Relaxed structures: P63mc AlN(0001)A on P-6m2 GaSe(0001)

4 cells of AlN(0001)A on 3 of GaSe(0001), with [2-1-10] along [1-100]; the film is strained by +5.0% and +5.0% in the plane and −3.7% along its normal. The learned potential PET-MAD placed the film on the substrate, for up to three pairs of terminations. DFT then relaxed up to 6 Å on each side of the interface, with the rest of the substrate held and the rest of the film rigid, and the same atoms of each slab alone.

The interface (36 Al, 24 Ga, 36 N and 24 Se atoms), relaxed in r2SCAN+rVV10:
120
Lattice="0 6.5122 0 -5.6397 -3.2561 0 0 0 64" pbc="T T F"
Se -3.761 -2.167 6.807
Se -1.881 1.089 6.807
Se -0.001 4.345 6.807
Ga -3.762 0.003 7.969
Ga -0.002 0.003 7.969
Ga -1.882 3.259 7.969
Ga -3.759 0 10.409
Ga -5.639 3.256 10.409
Ga -1.879 3.256 10.409
Se -3.76 -2.171 11.57
Se -1.88 1.085 11.57
Se 0 4.341 11.57
Se -3.76 0 14.837
Se 0 0 14.837
Se -1.88 3.256 14.837
Ga -1.88 -1.085 15.994
Ga -3.76 2.171 15.994
Ga 0 2.171 15.994
Ga -1.88 -1.085 18.426
Ga -3.76 2.171 18.426
Ga 0 2.171 18.426
Se -3.76 0 19.583
Se 0 0 19.583
Se -1.88 3.256 19.583
Se -3.76 -2.171 22.85
Se -1.88 1.085 22.85
Se 0 4.341 22.85
Ga -3.76 0 24.008
Ga 0 0 24.008
Ga -1.88 3.256 24.008
Ga -3.76 0 26.44
Ga 0 0 26.44
Ga -1.88 3.256 26.44
Se -3.76 -2.171 27.598
Se -1.88 1.085 27.598
Se 0 4.341 27.598
Se -3.76 0 30.865
Se 0 0 30.865
Se -1.88 3.256 30.865
Ga -5.623 -1.018 32.041
Ga -3.828 2.15 32.036
Ga -1.828 5.379 32.038
Ga -5.191 -0.516 34.418
Ga -4.487 2.253 34.412
Ga -1.597 4.757 34.414
Se -3.038 -0.264 35.399
Se -0.172 0.761 35.413
Se -2.477 2.767 35.403
N -5.637 1.082 35.479
Al 0 4.343 37.455
Al -2.855 -0.528 37.783
Al 0 1.054 37.796
Al -2.794 2.737 37.796
N -4.747 -0.535 38.179
N -1.884 1.087 38.241
N -4.684 2.674 38.178
N -1.853 4.38 38.177
Al -4.727 -0.525 40.091
Al -1.884 1.086 40.131
Al -4.703 2.684 40.092
Al -1.855 4.358 40.09
N -5.636 -2.18 40.584
N -2.834 -0.542 40.586
N -2.816 2.726 40.585
N -0.002 4.343 40.617
Al -2.822 -0.542 42.504
Al -0.002 1.086 42.504
Al -2.822 2.714 42.504
Al -0.002 4.342 42.504
N -4.702 -0.542 42.99
N -1.882 1.086 42.99
N -4.702 2.714 42.99
N -1.882 4.342 42.99
Al -4.702 -0.541 44.898
Al -1.882 1.087 44.898
Al -4.702 2.715 44.898
Al -1.882 4.343 44.898
N -2.822 -0.541 45.385
N -0.002 1.087 45.385
N -2.822 2.715 45.385
N -0.002 4.343 45.385
Al -2.822 -0.542 47.292
Al -0.002 1.086 47.292
Al -2.822 2.714 47.292
Al -0.002 4.342 47.292
N -4.702 -0.542 47.778
N -1.882 1.086 47.778
N -4.702 2.714 47.778
N -1.882 4.342 47.778
Al -4.702 -0.541 49.686
Al -1.882 1.087 49.686
Al -4.702 2.715 49.686
Al -1.882 4.343 49.686
N -2.822 -0.541 50.173
N -0.002 1.087 50.173
N -2.822 2.715 50.173
N -0.002 4.343 50.173
Al -2.822 -0.542 52.08
Al -0.002 1.086 52.08
Al -2.822 2.714 52.08
Al -0.002 4.342 52.08
N -4.702 -0.542 52.566
N -1.882 1.086 52.566
N -4.702 2.714 52.566
N -1.882 4.342 52.566
Al -1.884 4.34 54.434
Al -4.724 -0.578 54.471
Al -1.844 1.085 54.472
Al -4.724 2.748 54.471
N -0.003 1.085 54.925
N -2.804 -0.578 54.964
N -2.805 2.747 54.965
N -0.043 4.341 54.964
Al -2.97 -0.291 56.801
Al -5.349 1.081 56.802
Al -2.972 2.455 56.803
Al -0.004 1.083 56.873
N -4.713 -0.565 57.238
N -1.863 1.083 57.239
N -4.715 2.727 57.241

The strained slab of P63mc AlN(0001)A alone (36 Al and 36 N atoms), relaxed in r2SCAN+rVV10:
72
Lattice="0 6.5122 0 -5.6397 -3.2561 0 0 0 34.56" pbc="T T F"
N -3.762 1.076 6.903
Al -2.942 -0.341 7.937
Al -5.398 1.075 7.937
Al -2.942 2.493 7.937
N -1.88 4.332 8.288
N -4.726 -0.598 8.685
N -1.828 1.075 8.684
Al 0 1.075 8.673
N -4.726 2.749 8.684
Al -1.88 4.332 10.302
Al -4.676 -0.511 10.555
Al -1.928 1.076 10.555
Al -4.676 2.662 10.555
N -2.81 -0.57 11.003
N 0 1.076 10.978
N -2.81 2.721 11.003
N -0.02 4.332 11.003
Al -2.82 -0.552 12.902
Al 0 1.076 12.902
Al -2.82 2.704 12.902
Al 0 4.332 12.902
N -4.699 -0.552 13.389
N -1.88 1.076 13.389
N -4.699 2.704 13.389
N -1.88 4.332 13.389
Al -4.7 -0.551 15.297
Al -1.88 1.077 15.297
Al -4.7 2.705 15.297
Al -1.88 4.333 15.297
N -2.82 -0.551 15.783
N 0 1.077 15.783
N -2.82 2.705 15.783
N 0 4.333 15.783
Al -2.82 -0.552 17.69
Al 0 1.076 17.69
Al -2.82 2.704 17.69
Al 0 4.332 17.69
N -4.699 -0.552 18.177
N -1.88 1.076 18.177
N -4.699 2.704 18.177
N -1.88 4.332 18.177
Al -4.7 -0.551 20.085
Al -1.88 1.077 20.085
Al -4.7 2.705 20.085
Al -1.88 4.333 20.085
N -2.82 -0.551 20.571
N 0 1.077 20.571
N -2.82 2.705 20.571
N 0 4.333 20.571
Al -2.82 -0.552 22.479
Al 0 1.076 22.479
Al -2.82 2.704 22.479
Al 0 4.332 22.479
N -4.699 -0.552 22.965
N -1.88 1.076 22.965
N -4.699 2.704 22.965
N -1.88 4.332 22.965
Al -1.882 4.33 24.833
Al -4.722 -0.588 24.87
Al -1.842 1.075 24.871
Al -4.722 2.738 24.87
N -0.001 1.075 25.324
N -2.801 -0.588 25.362
N -2.803 2.737 25.364
N -0.041 4.331 25.362
Al -2.968 -0.301 27.2
Al -5.347 1.071 27.201
Al -2.97 2.445 27.202
Al -0.002 1.073 27.271
N -4.711 -0.575 27.637
N -1.861 1.073 27.637
N -4.712 2.717 27.639

The interface (36 Al, 24 Ga, 36 N and 24 Se atoms), relaxed in r2SCAN+rVV10:
120
Lattice="0 6.5122 0 -5.6397 -3.2561 0 0 0 64" pbc="T T F"
Se -3.761 0.003 6.632
Se -0.001 0.003 6.632
Se -1.881 3.259 6.632
Ga -1.882 -1.083 7.793
Ga -3.762 2.173 7.793
Ga -0.002 2.173 7.793
Ga -5.639 -1.085 10.234
Ga -3.759 2.171 10.234
Ga -1.879 5.427 10.234
Se -3.76 0 11.395
Se 0 0 11.395
Se -1.88 3.256 11.395
Se -3.76 -2.171 14.662
Se -1.88 1.085 14.662
Se 0 4.341 14.662
Ga -3.76 0 15.82
Ga 0 0 15.82
Ga -1.88 3.256 15.82
Ga -3.76 0 18.252
Ga 0 0 18.252
Ga -1.88 3.256 18.252
Se -3.76 -2.171 19.41
Se -1.88 1.085 19.41
Se 0 4.341 19.41
Se -3.76 0 22.677
Se 0 0 22.677
Se -1.88 3.256 22.677
Ga -1.88 -1.085 23.834
Ga -3.76 2.171 23.834
Ga 0 2.171 23.834
Ga -1.88 -1.085 26.266
Ga -3.76 2.171 26.266
Ga 0 2.171 26.266
Se -3.76 0 27.423
Se 0 0 27.423
Se -1.88 3.256 27.423
Se -3.76 -2.171 30.69
Se -1.88 1.085 30.69
Se 0 4.341 30.69
Ga -3.751 0.009 31.763
Ga -1.891 3.252 31.753
Ga -0.022 -0.002 32.025
Ga -1.883 3.156 34.139
Ga -3.643 -0.152 34.164
Ga -5.143 2.966 34.49
Se -5.561 0.586 35.42
Se -2.175 1.219 35.544
Se -3.272 4.47 35.606
N -0.611 0.366 35.947
Al -0.226 0.255 37.758
Al -0.139 3.498 37.91
Al -2.997 -1.423 37.983
Al -2.967 1.834 37.984
N -4.857 1.897 38.339
N -4.886 -1.394 38.38
N -2.076 0.202 38.434
N -2.018 3.465 38.389
Al -4.891 -1.402 40.291
Al -2.053 0.221 40.322
Al -4.882 1.885 40.279
Al -2.042 3.482 40.315
N -3.002 -1.411 40.776
N -0.18 0.235 40.793
N -2.999 1.862 40.772
N -0.168 3.5 40.775
Al -2.998 -1.395 42.694
Al -0.178 0.233 42.694
Al -2.998 1.861 42.694
Al -0.178 3.489 42.694
N -4.878 -1.396 43.18
N -2.058 0.233 43.18
N -4.878 1.861 43.18
N -2.058 3.489 43.18
Al -4.879 -1.394 45.088
Al -2.059 0.234 45.088
Al -4.879 1.862 45.088
Al -2.059 3.49 45.088
N -2.999 -1.395 45.575
N -0.179 0.234 45.575
N -2.999 1.862 45.575
N -0.179 3.49 45.575
Al -2.998 -1.395 47.482
Al -0.178 0.233 47.482
Al -2.998 1.861 47.482
Al -0.178 3.489 47.482
N -4.878 -1.396 47.968
N -2.058 0.233 47.968
N -4.878 1.861 47.968
N -2.058 3.489 47.968
Al -4.879 -1.394 49.877
Al -2.059 0.234 49.877
Al -4.879 1.862 49.877
Al -2.059 3.49 49.877
N -2.999 -1.395 50.363
N -0.179 0.234 50.363
N -2.999 1.862 50.363
N -0.179 3.49 50.363
Al -2.998 -1.395 52.27
Al -0.178 0.233 52.27
Al -2.998 1.861 52.27
Al -0.178 3.489 52.27
N -4.878 -1.396 52.757
N -2.058 0.233 52.757
N -4.878 1.861 52.757
N -2.058 3.489 52.757
Al -2.06 0.231 54.624
Al -4.901 -1.362 54.661
Al -4.9 1.825 54.661
Al -2.02 3.488 54.662
N -0.18 3.488 55.115
N -2.981 -1.363 55.155
N -0.219 0.232 55.154
N -2.98 1.825 55.154
Al -5.525 -3.028 56.992
Al -3.148 -1.654 56.993
Al -3.146 2.112 56.991
Al -0.18 3.486 57.063
N -4.891 -1.382 57.431
N -4.89 1.838 57.428
N -2.039 3.486 57.429

The interface (36 Al, 24 Ga, 36 N and 24 Se atoms), relaxed in r2SCAN+rVV10:
120
Lattice="0 6.5122 0 -5.6397 -3.2561 0 0 0 67.2" pbc="T T F"
Se -3.761 0.003 7.142
Se -0.001 0.003 7.142
Se -1.881 3.259 7.142
Ga -1.882 -1.083 8.304
Ga -3.762 2.173 8.304
Ga -0.002 2.173 8.304
Ga -5.639 -1.085 10.745
Ga -3.759 2.171 10.745
Ga -1.879 5.427 10.745
Se -3.76 0 11.906
Se 0 0 11.906
Se -1.88 3.256 11.906
Se -3.76 -2.171 15.172
Se -1.88 1.085 15.172
Se 0 4.341 15.172
Ga -3.76 0 16.331
Ga 0 0 16.331
Ga -1.88 3.256 16.331
Ga -3.76 0 18.763
Ga 0 0 18.763
Ga -1.88 3.256 18.763
Se -3.76 -2.171 19.921
Se -1.88 1.085 19.921
Se 0 4.341 19.921
Se -3.76 0 23.188
Se 0 0 23.188
Se -1.88 3.256 23.188
Ga -1.88 -1.085 24.345
Ga -3.76 2.171 24.345
Ga 0 2.171 24.345
Ga -1.88 -1.085 26.776
Ga -3.76 2.171 26.776
Ga 0 2.171 26.776
Se -3.76 0 27.934
Se 0 0 27.934
Se -1.88 3.256 27.934
Se -3.76 -2.171 31.201
Se -1.88 1.085 31.201
Se 0 4.341 31.201
Ga -3.759 -0.001 32.337
Ga 0 0 32.355
Ga -1.88 3.256 32.377
Ga -3.754 -0.002 34.746
Ga -1.875 3.248 34.834
Ga 0 6.507 34.786
Se -3.774 -2.146 35.941
Se -5.602 1.079 35.942
Se -1.893 1.053 35.947
Al -4.625 -1.743 38.95
Al -1.793 -0.058 38.982
Al -4.675 1.556 38.973
N -3.699 -0.081 39.108
N -0.786 1.442 39.121
N -3.83 3.15 39.121
N -0.835 4.927 39.127
Al -0.889 1.602 40.976
Al -3.643 3.164 40.975
Al -0.916 4.76 40.979
Al -3.7 -0.083 41.096
N -4.622 -1.703 41.477
N -1.831 -0.071 41.469
N -4.639 1.532 41.472
N -1.817 3.174 41.536
Al -4.638 -1.716 43.4
Al -1.81 -0.078 43.397
Al -4.641 1.552 43.398
Al -1.817 3.175 43.417
N -3.697 -0.081 43.882
N -0.877 1.547 43.882
N -3.697 3.175 43.882
N -0.877 4.803 43.882
Al -3.697 -0.08 45.79
Al -0.877 1.548 45.79
Al -3.697 3.176 45.79
Al -0.877 4.804 45.79
N -4.637 -1.708 46.277
N -1.817 -0.08 46.277
N -4.637 1.548 46.277
N -1.817 3.176 46.277
Al -4.637 -1.709 48.184
Al -1.817 -0.081 48.184
Al -4.637 1.547 48.184
Al -1.817 3.175 48.184
N -3.697 -0.081 48.67
N -0.877 1.547 48.67
N -3.697 3.175 48.67
N -0.877 4.803 48.67
Al -3.697 -0.08 50.578
Al -0.877 1.548 50.578
Al -3.697 3.176 50.578
Al -0.877 4.804 50.578
N -4.637 -1.708 51.065
N -1.817 -0.08 51.065
N -4.637 1.548 51.065
N -1.817 3.176 51.065
Al -4.637 -1.709 52.972
Al -1.817 -0.081 52.972
Al -4.637 1.547 52.972
Al -1.817 3.175 52.972
N -3.697 -0.081 53.458
N -0.877 1.547 53.458
N -3.697 3.175 53.458
N -0.877 4.803 53.458
Al -0.878 1.545 55.336
Al -3.704 -0.074 55.403
Al -3.704 3.165 55.403
Al -0.868 4.801 55.403
N -4.665 -1.711 55.786
N -1.805 -0.061 55.784
N -4.638 1.546 55.762
N -1.805 3.15 55.785
Al -4.568 -1.712 57.706
Al -1.855 -0.145 57.702
Al -4.64 1.543 57.735
Al -1.853 3.232 57.705
N -3.701 -0.082 58
N -3.702 3.168 58.002
N -0.878 4.8 58.002
N -0.878 1.541 58.233
Al -0.886 1.523 60.056

The strained slab of P63mc AlN(0001)A alone (36 Al and 36 N atoms), relaxed in r2SCAN+rVV10:
72
Lattice="0 6.5122 0 -5.6397 -3.2561 0 0 0 34.56" pbc="T T F"
Al -4.649 -1.733 6.751
Al -1.788 -0.084 6.752
Al -4.65 1.569 6.751
N -3.695 -0.083 6.868
N -0.809 1.43 6.883
N -3.828 3.174 6.883
N -0.81 4.915 6.884
Al -0.904 1.595 8.735
Al -3.638 3.173 8.735
Al -0.904 4.751 8.734
Al -3.695 -0.083 8.859
N -4.628 -1.699 9.233
N -1.829 -0.083 9.233
N -4.628 1.533 9.233
N -1.815 3.173 9.3
Al -4.638 -1.717 11.16
Al -1.808 -0.083 11.16
Al -4.638 1.552 11.16
Al -1.815 3.173 11.18
N -3.695 -0.083 11.644
N -0.875 1.545 11.644
N -3.695 3.173 11.644
N -0.875 4.801 11.644
Al -3.695 -0.082 13.552
Al -0.875 1.546 13.552
Al -3.695 3.174 13.552
Al -0.875 4.803 13.552
N -4.635 -1.71 14.039
N -1.815 -0.082 14.039
N -4.635 1.546 14.039
N -1.815 3.174 14.039
Al -4.635 -1.711 15.946
Al -1.815 -0.083 15.946
Al -4.635 1.545 15.946
Al -1.815 3.174 15.946
N -3.695 -0.083 16.433
N -0.875 1.545 16.433
N -3.695 3.173 16.433
N -0.875 4.801 16.433
Al -3.695 -0.082 18.34
Al -0.875 1.546 18.34
Al -3.695 3.174 18.34
Al -0.875 4.803 18.34
N -4.635 -1.71 18.827
N -1.815 -0.082 18.827
N -4.635 1.546 18.827
N -1.815 3.174 18.827
Al -4.635 -1.711 20.734
Al -1.815 -0.083 20.734
Al -4.635 1.545 20.734
Al -1.815 3.174 20.734
N -3.695 -0.083 21.22
N -0.875 1.545 21.22
N -3.695 3.173 21.22
N -0.875 4.801 21.22
Al -0.877 1.544 23.098
Al -3.702 -0.076 23.165
Al -3.702 3.164 23.165
Al -0.867 4.799 23.165
N -4.663 -1.713 23.548
N -1.803 -0.062 23.546
N -4.636 1.544 23.524
N -1.803 3.148 23.547
Al -4.566 -1.714 25.468
Al -1.853 -0.147 25.464
Al -4.638 1.542 25.497
Al -1.851 3.23 25.467
N -3.699 -0.084 25.762
N -3.7 3.166 25.764
N -0.876 4.798 25.764
N -0.876 1.54 25.995
Al -0.884 1.521 27.818
